Relaxed structures from a DFT study of gaseous Hf(NMe2)3(OH); name: tris(dimethylamido)(hydroxo)hafnium

They can include metastable forms and fragments. An ion may have rearranged or come apart. Learned potentials proposed many of the starting structures.

The neutral form of Hf(NMe2)3(OH) (6 C, 19 H, 1 Hf, 3 N and 1 O atoms, singlet), relaxed in ωB97X-D3(BJ):
30
pbc="F F F"
Hf 0.082 -0.691 0.161
C 2.487 0.172 1.665
N 1.095 0.522 1.451
C 0.664 1.654 2.239
H 2.767 -0.704 1.05
H 3.171 0.997 1.383
H 2.697 -0.093 2.72
H 0.783 1.473 3.326
H -0.399 1.869 2.046
H 1.242 2.569 1.996
C -2.576 -0.509 1.45
N -1.88 -0.139 0.232
C -2.731 0.516 -0.735
H -1.888 -1.018 2.152
H -3.417 -1.205 1.26
H -2.984 0.374 1.981
H -3.156 1.459 -0.336
H -2.156 0.765 -1.64
H -3.584 -0.125 -1.038
C 1.69 0.738 -2.182
N 0.761 -0.267 -1.715
C 0.288 -1.143 -2.769
H 1.228 1.405 -2.937
H 2.587 0.286 -2.652
H 2.026 1.364 -1.342
H -0.41 -1.899 -2.363
H -0.259 -0.588 -3.557
H 1.114 -1.695 -3.26
O 0.319 -2.581 0.609
H 0.437 -3.505 0.805

The cation of Hf(NMe2)3(OH) (6 C, 19 H, 1 Hf, 3 N and 1 O atoms, charge +1, doublet), relaxed in ωB97X-D3(BJ):
30
pbc="F F F"
Hf -0.184 -0.847 0.013
C 2.392 -0.368 1.859
N 1.209 0.281 1.351
C 1.074 1.677 1.684
H 2.446 -1.411 1.518
H 3.293 0.181 1.531
H 2.381 -0.345 2.965
H 1.198 1.826 2.771
H 0.098 2.061 1.361
H 1.881 2.248 1.185
C -2.603 -0.417 1.469
N -1.96 0.062 0.244
C -2.807 0.963 -0.52
H -1.941 -1.12 2.013
H -3.542 -0.957 1.258
H -2.827 0.415 2.16
H -3.046 1.874 0.058
H -2.311 1.267 -1.453
H -3.761 0.477 -0.79
C 0.558 0.902 -2.16
N 0.723 -0.482 -1.729
C 1.46 -1.311 -2.669
H -0.012 0.977 -3.102
H 1.535 1.398 -2.304
H 0.006 1.486 -1.397
H 1.544 -2.338 -2.284
H 0.952 -1.348 -3.648
H 2.479 -0.916 -2.83
O -0.008 -2.681 0.561
H -0.226 -3.555 0.885

The anion of Hf(NMe2)3(OH) (6 C, 19 H, 1 Hf, 3 N and 1 O atoms, charge -1, doublet), relaxed in ωB97X-D3(BJ):
30
pbc="F F F"
Hf 0.168 -1.059 0.075
C 2.308 -0.039 2.343
N 1.303 0.178 1.335
C 1.02 1.589 1.17
H 2.504 -1.116 2.453
H 3.271 0.46 2.089
H 1.997 0.355 3.338
H 0.647 2.06 2.107
H 0.248 1.749 0.397
H 1.918 2.168 0.86
C -2.082 0.43 1.78
N -1.726 -0.405 0.662
C -2.875 -0.743 -0.146
H -1.21 0.601 2.427
H -2.874 -0.035 2.407
H -2.474 1.425 1.464
H -3.351 0.154 -0.605
H -2.592 -1.428 -0.961
H -3.663 -1.258 0.446
C 1.765 0.764 -2.004
N 0.713 -0.185 -1.742
C -0.056 -0.478 -2.928
H 1.374 1.764 -2.307
H 2.432 0.424 -2.826
H 2.391 0.904 -1.11
H -0.82 -1.245 -2.718
H -0.579 0.419 -3.33
H 0.58 -0.876 -3.749
O -0.354 -2.874 -0.618
H 0.016 -3.702 -0.307
